Relaxed structures from a DFT study of a free-standing 0.76 nm thick (100) film of Rh (Fm-3m); 4 atomic layers, with 6.9 F atoms/nm² adsorbed in an ordered layer on the top face

They can include metastable forms, forms that only their symmetry keeps from distorting, and reference structures, such as a clean host or a free molecule. Many lattices were held, and may come from another functional.

A film (1 F and 8 Rh atoms), relaxed in PBEsol:
9
Lattice="2.6902 2.6902 0 -2.6902 2.6902 0 0 0 20.7" pbc="T T F"
Rh -1.33 1.507 7.455
Rh 1.361 1.495 7.455
Rh 0.012 0.156 9.255
Rh 0.021 2.846 9.256
Rh -1.329 1.486 11.143
Rh 1.361 1.515 11.144
Rh -0.023 0.155 12.986
Rh 0.052 2.845 12.988
F -1.333 2.851 14.525

A film (1 F and 8 Rh atoms), relaxed in PBEsol:
9
Lattice="2.6902 2.6902 0 -2.6902 2.6902 0 0 0 20.7" pbc="T T F"
Rh -1.335 1.357 7.579
Rh 1.356 1.356 7.578
Rh 0.01 0.013 9.383
Rh 0.011 2.702 9.377
Rh -1.333 1.355 11.277
Rh -1.333 4.046 11.277
Rh 0.011 0.012 13.118
Rh 0.012 2.701 13.069
F -2.644 2.658 15.006

A film (1 F and 8 Rh atoms), relaxed in r2SCAN:
9
Lattice="2.6902 2.6902 0 -2.6902 2.6902 0 0 0 20.7" pbc="T T F"
Rh -1.221 1.352 7.482
Rh -1.238 4.042 7.482
Rh -2.574 2.692 9.31
Rh 0.116 2.702 9.31
Rh -1.24 1.352 11.214
Rh -1.219 4.042 11.214
Rh -2.574 2.645 13.092
Rh 0.116 2.749 13.092
F 0.116 1.352 14.625

A film (1 F and 8 Rh atoms, net moment 1.2 μB), relaxed in r2SCAN:
9
Lattice="2.6902 2.6902 0 -2.6902 2.6902 0 0 0 20.7" pbc="T T F"
Rh -1.222 1.352 7.479
Rh -1.237 4.042 7.479
Rh -2.574 2.692 9.311
Rh 0.116 2.702 9.311
Rh -1.24 1.352 11.216
Rh -1.219 4.042 11.216
Rh -2.574 2.647 13.09
Rh 0.116 2.748 13.09
F 0.116 1.352 14.626
